Relaxed surfaces of ReMg2Ti5N8 (Immm)

Miller indices refer to the conventional cell with roughly a = 6.1 Å, b = 6.0 Å, c = 8.5 Å. A slab's termination, or an adsorbate's site, needn't be the most stable one. Unless it was free, the lattice is the bulk crystal's, which may come from another functional.

A (110) slab (8 Mg, 32 N, 4 Re and 20 Ti atoms, net moment 0.2 μB), relaxed in r2SCAN with the first 32 atoms held:
64
Lattice="5.9953 0 0 0.0231 5.9953 0 0 0 29.5859" pbc="T T F"
Mg 1.437 1.431 11.597
Ti 4.435 1.431 11.597
N 2.959 2.948 11.599
N 5.925 2.945 11.597
Ti 1.449 4.429 11.597
Ti 4.446 4.429 11.597
N 2.968 5.913 11.597
N 5.933 5.911 11.596
N 1.415 1.41 13.745
N 4.4 1.421 13.72
Mg 2.919 2.908 13.72
Ti 5.917 2.908 13.72
N 1.438 4.395 13.72
N 4.423 4.406 13.695
Ti 2.931 5.905 13.72
Re 5.928 5.905 13.72
Ti 1.392 1.387 15.843
Ti 4.39 1.387 15.843
N 2.879 2.868 15.841
N 5.909 2.871 15.843
Ti 1.403 4.384 15.843
Mg 4.401 4.384 15.843
N 2.893 5.898 15.843
N 5.923 5.9 15.844
N 1.368 1.363 17.941
N 4.379 1.352 17.966
Re 2.874 2.863 17.966
Ti 5.872 2.863 17.966
N 1.369 4.374 17.966
N 4.38 4.363 17.99
Ti 2.886 5.861 17.966
Mg 5.883 5.861 17.966
N 2.977 2.965 7.205
Mg 4.543 4.526 7.237
N 0.045 0.045 7.271
N 2.954 0.013 7.394
N 0.025 2.954 7.394
Ti 1.462 1.456 7.502
Ti 4.433 1.522 7.501
Ti 1.539 4.427 7.501
N 1.491 1.485 9.426
Re 3.02 3.008 9.404
N 4.442 1.429 9.469
Ti 5.825 3.006 9.502
N 1.446 4.436 9.469
N 4.532 4.514 9.475
Ti 3.028 5.814 9.502
Mg 6.004 5.981 9.472
Ti 4.285 1.429 20.019
Ti 1.446 4.279 20.019
Mg 1.347 1.341 20.109
N 2.876 2.865 20.103
N 5.847 2.856 20.102
N 2.878 5.836 20.102
N 5.886 5.863 20.056
Ti 4.434 4.417 20.215
Re 5.711 5.689 22.002
Ti 5.831 2.854 22.101
Ti 2.877 5.82 22.101
N 4.348 1.257 22.231
N 1.274 4.344 22.231
N 1.261 1.256 22.258
Mg 2.783 2.773 22.307
N 4.27 4.254 22.375

A (001) slab (12 Mg, 48 N, 6 Re and 30 Ti atoms), relaxed in r2SCAN with the first 32 atoms held:
96
Lattice="8.495 0 0 -0.1273 8.4912 0 0 0 25.2985" pbc="T T F"
Mg 0 0 11.581
Re 4.247 0 11.581
N 6.373 0.025 11.581
Mg 2.092 2.123 11.581
N 4.24 2.124 11.581
Ti 6.339 2.123 11.581
N 8.439 2.121 11.581
Re -0.064 4.246 11.581
Mg 4.184 4.246 11.581
N 6.306 4.221 11.581
N 2.061 4.27 11.581
N -0.071 6.37 11.581
Ti 2.028 6.368 11.581
N 4.128 6.367 11.581
Mg 6.276 6.368 11.581
N 1.995 8.467 11.581
N 0 0 13.68
Ti 2.124 0 13.697
N 4.247 0 13.713
Ti 6.371 0 13.697
Ti -0.032 2.123 13.697
N 2.092 2.123 13.717
Ti 4.216 2.123 13.697
N 6.339 2.123 13.676
N -0.064 4.246 13.713
Ti 2.06 4.246 13.697
N 4.184 4.246 13.68
Ti 6.308 4.246 13.697
Ti -0.095 6.368 13.697
N 2.028 6.368 13.676
Ti 4.152 6.368 13.697
N 6.276 6.368 13.717
Mg 6.339 2.123 7.226
Mg 2.028 6.368 7.226
Mg 4.247 0 7.3
N 2.082 0.056 7.317
N 0.025 2.084 7.315
N 4.159 2.161 7.315
Mg -0.064 4.246 7.3
N 2.101 4.19 7.317
N 6.266 4.302 7.317
N 4.209 6.33 7.315
N 8.343 6.407 7.315
N 6.285 8.435 7.317
Ti 2.092 2.123 7.399
Ti 6.276 6.368 7.399
Re 0 0 7.572
Re 4.184 4.246 7.572
Ti 6.397 0.03 9.425
N 2.092 2.123 9.377
N 6.339 2.123 9.438
Ti 8.433 2.089 9.419
Ti 4.245 2.156 9.419
Ti 6.281 4.215 9.425
Ti 2.086 4.276 9.425
Ti 4.122 6.335 9.419
Ti -0.066 6.402 9.419
N 2.028 6.368 9.438
N 6.276 6.368 9.377
Ti 1.97 8.461 9.425
N 4.247 0 9.457
N -0.064 4.246 9.457
N 0 0 9.568
N 4.184 4.246 9.568
N 2.129 0.014 15.833
Mg 4.247 0 15.814
N -0.018 2.128 15.832
Ti 2.092 2.123 15.772
N 4.202 2.117 15.832
Mg 6.339 2.123 15.782
Mg -0.064 4.246 15.814
N 2.055 4.232 15.833
N 6.313 4.259 15.833
Mg 2.028 6.368 15.782
N 4.165 6.374 15.832
Ti 6.276 6.368 15.772
N 8.386 6.363 15.832
N 6.239 8.477 15.833
Re 0 0 15.94
Re 4.184 4.246 15.94
Ti 6.402 0.006 17.791
Ti 8.459 2.093 17.79
Ti 4.22 2.153 17.79
Ti 6.277 4.24 17.791
Ti 2.091 4.251 17.791
Ti 4.147 6.338 17.79
Ti -0.091 6.398 17.79
Ti 1.966 8.485 17.791
N 2.092 2.123 17.912
N 6.339 2.123 17.942
N 2.028 6.368 17.942
N 6.276 6.368 17.912
N 4.247 0 17.982
N -0.064 4.246 17.982
N 0 0 18.13
N 4.184 4.246 18.13
